Relaxed point defects in Na3OI (Pm-3m)

Each is one defect in a periodic cell, named by the atoms that it adds and removes. Nearby atoms may have rearranged, and its site needn't be the most stable one. Unless it was free, the lattice is the bulk crystal's, which may come from another functional.

One interstitial H atom (HI10Na30O10, charge +1), loosely relaxed in r2SCAN+rVV10:
51
Lattice="9.2813 -4.6406 0 4.6406 9.2813 0 0 4.6406 9.2813" pbc="T T T"
Na 11.607 0.019 0.007
Na 6.989 0.093 0.002
Na 4.673 2.309 0.003
Na 9.265 2.371 0.006
O 4.636 4.604 0.024
Na 6.961 4.627 0.009
O 9.261 4.663 0.003
Na 11.506 4.654 0.002
Na 4.656 6.848 0.01
H 0.54 0.55 0.567
I 2.21 2.204 2.216
I 7.014 -2.357 2.293
Na 4.671 -0.009 2.318
Na 9.276 0.045 2.307
I 6.959 2.336 2.331
I 11.623 2.335 2.309
Na 4.648 4.602 2.325
Na 9.271 4.656 2.329
I 6.925 7 2.29
Na 4.535 9.169 2.56
O 4.638 -0.001 4.634
Na 6.957 0.008 4.612
O 9.291 0.003 4.598
Na 4.634 2.303 4.634
Na 9.286 2.341 4.614
Na 2.318 4.625 4.61
O 4.631 4.61 4.63
Na 6.966 4.647 4.616
O 9.285 4.667 4.64
Na 9.284 6.977 4.637
Na 13.916 6.956 4.648
Na 11.58 4.645 4.735
Na 4.622 6.918 4.712
O 4.614 9.256 4.742
Na 6.956 9.261 4.675
Na 9.289 0.009 6.844
Na 4.71 4.614 6.935
Na 9.269 4.73 6.939
I 6.992 2.294 6.958
I 2.278 6.922 6.998
I 6.963 6.967 6.952
I 11.656 7.024 7.01
Na 4.65 9.242 7.006
Na 9.267 9.276 6.956
I 6.933 11.61 6.97
Na 9.188 2.554 9.174
Na 2.541 4.546 9.175
Na 4.698 2.31 9.274
O 4.728 4.624 9.265
O 9.293 4.74 9.261
O 13.914 9.267 9.271

One interstitial H atom (HI10Na30O10, charge -1), relaxed in r2SCAN+rVV10:
51
Lattice="9.2813 -4.6406 0 4.6406 9.2813 0 0 4.6406 9.2813" pbc="T T T"
O 4.679 -0.029 0.005
Na 6.968 -0.005 -0.001
Na 2.33 0.167 0
H 2.313 2.313 0.007
Na 9.311 2.293 0.003
Na 2.33 4.443 0.003
O 4.672 4.646 -0.001
O 9.28 4.628 0
Na 4.637 6.953 0.002
Na 9.268 6.964 0.01
I 11.606 2.285 2.235
I 6.974 -2.329 2.306
Na 9.308 -0.066 2.313
Na 4.613 0.029 2.335
I 6.954 2.314 2.308
Na 4.624 4.588 2.315
Na 9.275 4.637 2.298
I 6.974 6.965 2.318
Na 4.7 9.313 2.318
I 2.329 2.292 2.794
Na 11.604 4.651 4.544
Na 6.961 -0.01 4.641
O 9.246 -0.008 4.637
Na 9.26 2.314 4.553
Na 2.324 4.637 4.633
O 4.693 4.635 4.639
Na 6.976 4.651 4.634
O 9.265 4.656 4.597
Na 4.661 6.951 4.566
Na 9.287 6.956 4.641
O 4.641 9.271 4.641
Na 4.668 2.313 4.723
Na 6.966 9.258 4.723
O 9.307 9.253 4.68
Na 4.628 11.594 4.72
I 2.316 6.98 6.471
Na 9.317 4.597 6.941
Na 9.308 0.051 6.961
I 6.977 2.322 6.964
Na 4.62 4.685 6.964
I 6.972 6.949 6.972
I 11.605 6.933 6.958
Na 4.618 9.23 6.962
Na 9.306 9.268 6.981
I 6.97 11.61 7.044
Na 9.481 2.312 9.279
O 9.264 4.647 9.27
Na 4.463 6.947 9.279
Na 6.954 9.251 9.274
Na 11.611 9.285 9.276
O 13.901 9.259 9.28

One interstitial H atom (HI10Na30O10, atomic moments summing to 0.4 μB), loosely relaxed in r2SCAN+rVV10:
51
Lattice="9.2813 -4.6406 0 4.6406 9.2813 0 0 4.6406 9.2813" pbc="T T T"
Na 4.677 -2.316 0.007
O 4.731 -0.002 -0.001
Na 6.994 0.062 0.009
Na 4.659 2.31 0.038
Na 9.273 2.361 0.013
Na 2.325 4.634 0.031
O 4.64 4.589 0.026
Na 6.952 4.636 0.013
O 9.23 4.662 0.005
H 0.296 0.282 0.32
I 6.955 -2.31 2.321
Na 4.65 0.014 2.334
Na 9.312 0.025 2.312
I 6.985 2.339 2.332
I 11.606 2.336 2.34
Na 9.276 4.668 2.337
I 6.96 6.94 2.334
Na 4.645 4.623 2.365
I 2.461 2.467 2.453
Na 4.616 9.245 2.524
O 4.646 0.011 4.649
Na 6.956 0.001 4.609
O 9.289 0.01 4.581
Na 0.024 2.321 4.62
Na 4.639 2.342 4.641
Na 9.294 2.338 4.62
Na 2.351 4.658 4.63
Na 6.979 4.656 4.628
O 9.288 4.653 4.649
Na 9.291 6.975 4.635
Na 11.593 4.636 4.705
O 4.679 4.67 4.679
Na 4.651 6.958 4.707
O 4.634 9.276 4.736
Na 6.971 9.297 4.66
Na 9.268 -0.014 6.798
I 6.973 2.337 6.949
I 2.32 6.96 6.946
I 11.588 6.953 6.941
I 2.343 2.327 6.978
Na 4.708 4.656 6.962
Na 9.291 4.711 6.952
I 6.976 6.973 6.974
Na 4.647 9.254 7.004
Na 9.271 9.292 6.957
O 13.653 9.02 8.983
Na 9.265 2.494 9.258
Na 2.509 4.611 9.261
O 9.295 4.723 9.272
Na 11.46 9.267 9.261
Na 4.634 11.459 9.276
